Relaxed structures: P63/mmc Nb2GaC(0001) on Pbca HfO2(010)

10 cells of Nb2GaC(0001) on 3 of HfO2(010), with [1-100] along [001]; the film is strained by −3.3% and −3.7% in the plane and +3.0% along its normal. The learned potential PET-MAD placed the film on the substrate, for up to three pairs of terminations. DFT then relaxed up to 6 Å on each side of the interface, with the rest of the substrate held and the rest of the film rigid, and the same atoms of each slab alone.

The interface (20 C, 20 Ga, 48 Hf, 40 Nb and 96 O atoms), relaxed in r2SCAN+rVV10:
224
Lattice="0 5.2138 0 -15.1111 0 0 0 0 46.08" pbc="T T F"
O -13.054 3.417 6.635
O -8.017 3.417 6.635
O -2.98 3.417 6.635
O -10.538 4.408 6.638
O -5.501 4.408 6.638
O -0.464 4.408 6.638
Hf -11.42 2.945 7.643
Hf -6.383 2.945 7.643
Hf -1.346 2.945 7.643
Hf -13.939 4.876 7.642
Hf -8.902 4.876 7.642
Hf -3.865 4.876 7.642
O -12.625 1.197 8.45
O -7.588 1.197 8.45
O -2.551 1.197 8.45
O -10.107 1.41 8.451
O -5.07 1.41 8.451
O -0.033 1.41 8.451
O -15.073 3.901 9.064
O -12.554 3.921 9.063
O -10.036 3.901 9.064
O -7.517 3.921 9.063
O -4.999 3.901 9.064
O -2.48 3.921 9.063
Hf -11.321 0.232 9.899
Hf -6.284 0.232 9.899
Hf -1.247 0.232 9.899
Hf -13.84 2.375 9.899
Hf -8.803 2.375 9.899
Hf -3.766 2.375 9.899
O -14.477 0.657 10.841
O -9.44 0.657 10.841
O -4.403 0.657 10.841
O -11.959 1.951 10.843
O -6.922 1.951 10.843
O -1.885 1.951 10.843
O -14.456 3.249 11.657
O -9.419 3.249 11.657
O -4.382 3.249 11.657
O -11.938 4.573 11.657
O -6.901 4.573 11.657
O -1.864 4.573 11.657
Hf -11.304 2.79 12.598
Hf -6.267 2.79 12.598
Hf -1.23 2.79 12.598
Hf -13.823 5.031 12.598
Hf -8.786 5.031 12.598
Hf -3.749 5.031 12.598
O -10.086 1.242 13.512
O -5.049 1.242 13.512
O -0.012 1.242 13.512
O -12.605 1.365 13.512
O -7.568 1.365 13.512
O -2.531 1.365 13.512
O -12.58 3.849 13.981
O -7.543 3.849 13.981
O -2.506 3.849 13.981
O -15.099 3.972 13.981
O -10.062 3.972 13.981
O -5.025 3.972 13.981
Hf -11.362 0.183 14.895
Hf -6.325 0.183 14.895
Hf -1.288 0.183 14.895
Hf -13.881 2.424 14.895
Hf -8.844 2.424 14.895
Hf -3.807 2.424 14.895
O -13.255 0.645 15.829
O -8.218 0.645 15.829
O -3.181 0.645 15.829
O -10.736 1.962 15.829
O -5.699 1.962 15.829
O -0.662 1.962 15.829
O -13.255 3.252 16.648
O -8.218 3.252 16.648
O -3.181 3.252 16.648
O -10.736 4.569 16.648
O -5.699 4.569 16.648
O -0.662 4.569 16.648
Hf -11.362 2.79 17.582
Hf -6.325 2.79 17.582
Hf -1.288 2.79 17.582
Hf -13.881 5.031 17.582
Hf -8.844 5.031 17.582
Hf -3.807 5.031 17.582
O -12.58 1.242 18.496
O -7.543 1.242 18.496
O -2.506 1.242 18.496
O -15.099 1.365 18.496
O -10.062 1.365 18.496
O -5.025 1.365 18.496
O -10.086 3.849 18.965
O -5.049 3.849 18.965
O -0.012 3.849 18.965
O -12.605 3.972 18.965
O -7.568 3.972 18.965
O -2.531 3.972 18.965
Hf -11.304 0.183 19.879
Hf -6.267 0.183 19.879
Hf -1.23 0.183 19.879
Hf -13.823 2.424 19.879
Hf -8.786 2.424 19.879
Hf -3.749 2.424 19.879
O -14.436 0.641 20.775
O -9.413 0.652 20.837
O -4.389 0.664 20.842
O -11.931 1.954 20.824
O -6.906 1.951 20.828
O -1.885 1.942 20.871
O -9.392 3.246 21.634
O -14.451 3.276 21.599
O -4.378 3.286 21.626
O -11.887 4.557 21.609
O -6.894 4.56 21.63
O -1.854 4.566 21.637
Hf -6.23 2.76 22.549
Hf -13.787 5.057 22.533
Hf -11.271 2.772 22.561
Hf -1.183 2.776 22.622
Hf -8.764 5.027 22.571
Hf -3.679 5.057 22.59
O -15.044 1.274 23.401
O -12.528 1.341 23.514
O -5.022 1.306 23.505
O -10.037 1.284 23.566
O -7.533 1.264 23.557
O -2.489 1.322 23.673
O -7.497 3.791 23.948
O -12.533 3.887 23.884
O -15.02 3.993 23.92
O -10.011 3.949 23.983
O -2.444 3.855 23.99
O -4.956 3.965 23.969
Hf -11.358 0.12 24.87
Hf -6.282 0.114 24.871
Hf -1.095 0.176 24.914
Hf -8.797 2.448 24.891
Hf -13.77 2.517 24.924
Hf -3.781 2.507 24.903
O -0.368 1.89 25.745
O -12.974 0.878 25.965
O -4.882 1.055 26.004
O -10.177 1.206 26.194
O -7.556 1.175 26.176
O -2.529 0.511 26.344
Nb -11.83 2.069 27.593
Nb -5.908 2.084 27.63
Nb -13.334 4.709 27.599
Nb -4.367 4.741 27.605
Nb -8.865 2.083 27.738
Nb -7.366 4.696 27.744
Nb -2.799 2.11 27.814
Nb -14.921 2.16 27.752
Nb -10.334 4.707 27.756
Nb -1.319 4.73 27.854
C -4.35 1.249 28.931
C -13.379 1.254 28.903
C -11.866 3.824 28.906
C -5.848 3.832 28.918
C -10.376 1.225 28.999
C -7.341 1.23 29.005
C -1.284 1.248 29.036
C -8.853 3.823 29.016
C -14.852 3.863 28.984
C -2.865 3.878 28.999
Nb -11.89 0.357 30.235
Nb -5.823 0.363 30.234
Nb -13.359 2.973 30.244
Nb -4.342 2.98 30.238
Nb -14.868 0.38 30.256
Nb -8.857 0.369 30.291
Nb -2.837 0.378 30.284
Nb -10.382 2.967 30.271
Nb -7.333 2.979 30.276
Nb -1.298 2.993 30.277
Ga -14.9 2.113 32.486
Ga -11.877 2.113 32.486
Ga -8.855 2.113 32.486
Ga -5.833 2.113 32.486
Ga -2.811 2.113 32.486
Ga -13.389 4.72 32.486
Ga -10.366 4.72 32.486
Ga -7.344 4.72 32.486
Ga -4.322 4.72 32.486
Ga -1.3 4.72 32.486
Nb -14.899 0.373 34.692
Nb -11.877 0.373 34.692
Nb -8.855 0.373 34.692
Nb -5.833 0.373 34.692
Nb -2.811 0.373 34.692
Nb -13.388 2.98 34.692
Nb -10.366 2.98 34.692
Nb -7.344 2.98 34.692
Nb -4.322 2.98 34.692
Nb -1.3 2.98 34.692
C -13.389 1.241 35.978
C -10.367 1.241 35.978
C -7.345 1.241 35.978
C -4.322 1.241 35.978
C -1.3 1.241 35.978
C -14.9 3.848 35.978
C -11.878 3.848 35.978
C -8.856 3.848 35.978
C -5.834 3.848 35.978
C -2.811 3.848 35.978
Nb -14.899 2.108 37.238
Nb -11.877 2.108 37.238
Nb -8.854 2.108 37.238
Nb -5.832 2.108 37.238
Nb -2.81 2.108 37.238
Nb -13.388 4.715 37.238
Nb -10.365 4.715 37.238
Nb -7.343 4.715 37.238
Nb -4.321 4.715 37.238
Nb -1.299 4.715 37.238
Ga -14.896 0.369 39.433
Ga -11.874 0.369 39.433
Ga -8.852 0.369 39.433
Ga -5.83 0.369 39.433
Ga -2.807 0.369 39.433
Ga -13.385 2.976 39.433
Ga -10.363 2.976 39.433
Ga -7.341 2.976 39.433
Ga -4.319 2.976 39.433
Ga -1.296 2.976 39.433

The strained slab of P63/mmc Nb2GaC(0001) alone (20 C, 20 Ga and 40 Nb atoms), relaxed in r2SCAN+rVV10:
80
Lattice="0 5.2138 0 -15.1111 0 0 0 0 25.6" pbc="T T F"
Nb -14.845 2.123 6.954
Nb -11.823 2.123 6.954
Nb -8.801 2.123 6.954
Nb -5.778 2.123 6.954
Nb -2.756 2.123 6.954
Nb -13.334 4.729 6.954
Nb -10.312 4.729 6.954
Nb -7.289 4.729 6.954
Nb -4.267 4.729 6.954
Nb -1.245 4.729 6.954
C -13.334 1.257 8.174
C -10.312 1.257 8.174
C -7.289 1.257 8.174
C -4.267 1.257 8.174
C -1.245 1.257 8.174
C -14.845 3.864 8.174
C -11.823 3.864 8.174
C -8.801 3.864 8.174
C -5.778 3.864 8.174
C -2.756 3.864 8.174
Nb -14.845 0.394 9.456
Nb -11.823 0.394 9.456
Nb -8.801 0.394 9.456
Nb -5.778 0.394 9.456
Nb -2.756 0.394 9.456
Nb -13.334 3.001 9.456
Nb -10.312 3.001 9.456
Nb -7.289 3.001 9.456
Nb -4.267 3.001 9.456
Nb -1.245 3.001 9.456
Ga -14.845 2.132 11.687
Ga -11.823 2.132 11.687
Ga -8.8 2.132 11.687
Ga -5.778 2.132 11.687
Ga -2.756 2.132 11.687
Ga -13.334 4.739 11.687
Ga -10.312 4.739 11.687
Ga -7.289 4.739 11.687
Ga -4.267 4.739 11.687
Ga -1.245 4.739 11.687
Nb -14.845 0.392 13.892
Nb -11.823 0.392 13.892
Nb -8.8 0.392 13.892
Nb -5.778 0.392 13.892
Nb -2.756 0.392 13.892
Nb -13.334 2.999 13.892
Nb -10.312 2.999 13.892
Nb -7.289 2.999 13.892
Nb -4.267 2.999 13.892
Nb -1.245 2.999 13.892
C -13.335 1.26 15.179
C -10.312 1.26 15.179
C -7.29 1.26 15.179
C -4.268 1.26 15.179
C -1.246 1.26 15.179
C -14.846 3.867 15.179
C -11.823 3.867 15.179
C -8.801 3.867 15.179
C -5.779 3.867 15.179
C -2.757 3.867 15.179
Nb -14.844 2.128 16.439
Nb -11.822 2.128 16.439
Nb -8.8 2.128 16.439
Nb -5.778 2.128 16.439
Nb -2.755 2.128 16.439
Nb -13.333 4.735 16.439
Nb -10.311 4.735 16.439
Nb -7.289 4.735 16.439
Nb -4.266 4.735 16.439
Nb -1.244 4.735 16.439
Ga -14.842 0.389 18.634
Ga -11.819 0.389 18.634
Ga -8.797 0.389 18.634
Ga -5.775 0.389 18.634
Ga -2.753 0.389 18.634
Ga -13.331 2.996 18.634
Ga -10.308 2.996 18.634
Ga -7.286 2.996 18.634
Ga -4.264 2.996 18.634
Ga -1.242 2.996 18.634
